Relaxed surfaces of InNi2Nd2 (Cmmm)

Miller indices refer to the conventional cell with roughly a = 4.0 Å, b = 14.4 Å, c = 3.8 Å. A slab's termination, or an adsorbate's site, needn't be the most stable one. Unless it was free, the lattice is the bulk crystal's, which may come from another functional.

A (010) slab (2 In, 4 Nd and 4 Ni atoms), relaxed in r2SCAN with the first 3 atoms held:
10
Lattice="3.8197 0 0 0 3.9712 0 0 0 28.0568" pbc="T T F"
In 0 0 13.036
Nd 1.91 1.986 15.021
Ni 0 0 15.969
Nd 1.91 0 7.822
Ni 0 1.986 8.745
Ni 0 0 10.081
Nd 1.91 1.986 11.069
Ni 0 1.986 17.32
Nd 1.91 0 18.326
In 0 1.986 20.174

A (010) slab (4 In, 8 Nd and 8 Ni atoms), relaxed in r2SCAN:
20
Lattice="3.8197 0 0 0 7.9424 0 0 0 30.0422" pbc="T T F"
In 0 0 7.979
Nd 1.91 2.045 9.767
Nd 1.91 5.898 9.767
Ni 0 0 10.682
Ni 0 3.971 10.826
Ni 0 1.969 12.088
Ni 0 5.973 12.088
Nd 1.91 0 13.046
Nd 1.91 3.971 13.085
In 0 1.957 15.021
In 0 5.986 15.021
Nd 1.91 0 16.996
Nd 1.91 3.971 16.957
Ni 0 1.969 17.955
Ni 0 5.973 17.955
Ni 0 3.971 19.217
Ni 0 0 19.36
Nd 1.91 2.045 20.275
Nd 1.91 5.898 20.275
In 0 0 22.063

A (041) slab (6 In, 12 Nd and 12 Ni atoms), relaxed in r2SCAN:
30
Lattice="3.9712 0 0 1.9856 10.5396 0 0 0 29.6887" pbc="T T F"
Ni 3.971 2.037 8.124
Nd 3.971 4.941 8.109
In 1.986 7.644 8.434
Nd 3.971 10.498 8.376
Ni 1.986 3.069 8.857
Ni 1.986 9.823 10.262
Nd 3.971 2.282 10.821
In 1.986 5.096 10.772
Nd 3.971 7.791 11.09
Ni 1.986 0.207 11.356
Ni 1.986 7.023 13.059
Nd 1.986 10.015 13.378
In 1.986 2.181 13.604
Nd 3.971 4.971 13.616
Ni 3.971 7.983 14.077
Ni 1.986 4.256 15.612
Nd 1.986 7.268 16.072
In 3.971 10.057 16.085
Nd 3.971 2.223 16.31
Ni 3.971 5.216 16.629
Ni 1.986 1.492 18.333
Nd 1.986 4.447 18.599
In 3.971 7.142 18.916
Nd 1.986 9.957 18.867
Ni 3.971 2.415 19.427
Ni 3.971 9.17 20.832
Nd 1.986 1.741 21.312
In 3.971 4.594 21.254
Nd 1.986 7.298 21.58
Ni 1.986 10.202 21.565

A (111) slab (6 In, 12 Nd and 12 Ni atoms), relaxed in r2SCAN:
30
Lattice="5.51 0 0 -1.4311 7.3904 0 0 0 30.1364" pbc="T T F"
Ni 1.453 4.142 8.031
Nd 4.209 4.863 8.026
In 1.465 6.88 8.334
Nd 0.144 1.446 8.71
Ni 2.858 2.332 8.818
Ni 4.342 3.491 10.413
Nd 1.579 4.395 10.675
In -1.178 6.366 10.969
Nd 3.004 0.951 11.389
Ni 0.244 1.826 11.533
Ni 1.638 2.947 13.186
Nd 4.404 3.912 13.337
In 1.642 5.865 13.733
Nd 0.319 0.396 14.078
Ni 3.076 1.345 14.265
Ni 4.508 2.456 15.872
Nd 1.755 3.406 16.058
In -0.999 5.327 16.403
Nd 1.749 7.279 16.8
Ni 0.435 0.855 16.951
Ni 1.829 1.976 18.603
Nd 4.58 2.85 18.748
In 1.821 4.826 19.168
Nd -0.936 6.797 19.462
Ni 3.241 0.31 19.723
Ni 4.726 1.47 21.319
Nd 1.93 2.355 21.427
In -0.822 4.312 21.802
Nd 1.944 6.329 22.11
Ni -0.811 7.049 22.106

A (061) slab (12 In, 24 Nd and 24 Ni atoms), relaxed in r2SCAN:
60
Lattice="3.9712 0 0 0 27.1319 0 0 0 27.7869" pbc="T T F"
In 0 27.074 7.984
Nd 1.986 2.736 8.417
Ni 0 4.825 8.485
Nd 0 16.378 8.541
Ni 1.986 18.384 8.596
Nd 0 7.643 9.083
Nd 1.986 21.218 9.187
Ni 1.986 5.657 9.434
Ni 0 19.224 9.542
In 0 23.96 9.807
In 1.986 10.189 9.941
Ni 0 1.657 10.189
Ni 1.986 15.235 10.269
Nd 0 12.985 10.401
Nd 1.986 26.554 10.496
Nd 0 4.507 11.191
Nd 1.986 18.019 11.299
Ni 1.986 2.321 11.36
Ni 0 15.848 11.434
In 1.986 7.227 11.733
In 0 20.738 11.835
Ni 1.986 11.925 12.134
Ni 0 25.485 12.291
Nd 1.986 23.365 12.513
Nd 0 9.796 12.581
Nd 0 1.215 13.229
Nd 1.986 14.748 13.27
Ni 0 12.655 13.356
Ni 1.986 26.234 13.489
In 1.986 3.904 13.841
In 0 17.435 13.946
Ni 0 22.237 14.298
Ni 1.986 8.683 14.431
Nd 0 6.591 14.517
Nd 1.986 20.124 14.558
Nd 1.986 11.543 15.206
Nd 0 25.106 15.274
Ni 1.986 22.986 15.496
Ni 0 9.414 15.653
In 1.986 0.6 15.952
In 0 14.112 16.054
Ni 1.986 5.491 16.353
Ni 0 19.018 16.427
Nd 0 3.32 16.488
Nd 1.986 16.831 16.595
Nd 0 21.916 17.291
Nd 1.986 8.354 17.386
Ni 0 6.104 17.518
Ni 1.986 19.682 17.598
In 0 11.15 17.846
In 1.986 24.511 17.979
Ni 1.986 2.114 18.245
Ni 0 15.682 18.353
Nd 0 0.121 18.6
Nd 1.986 13.696 18.704
Ni 0 2.955 19.191
Nd 1.986 4.96 19.246
Ni 1.986 16.513 19.302
Nd 0 18.603 19.37
In 1.986 21.397 19.803
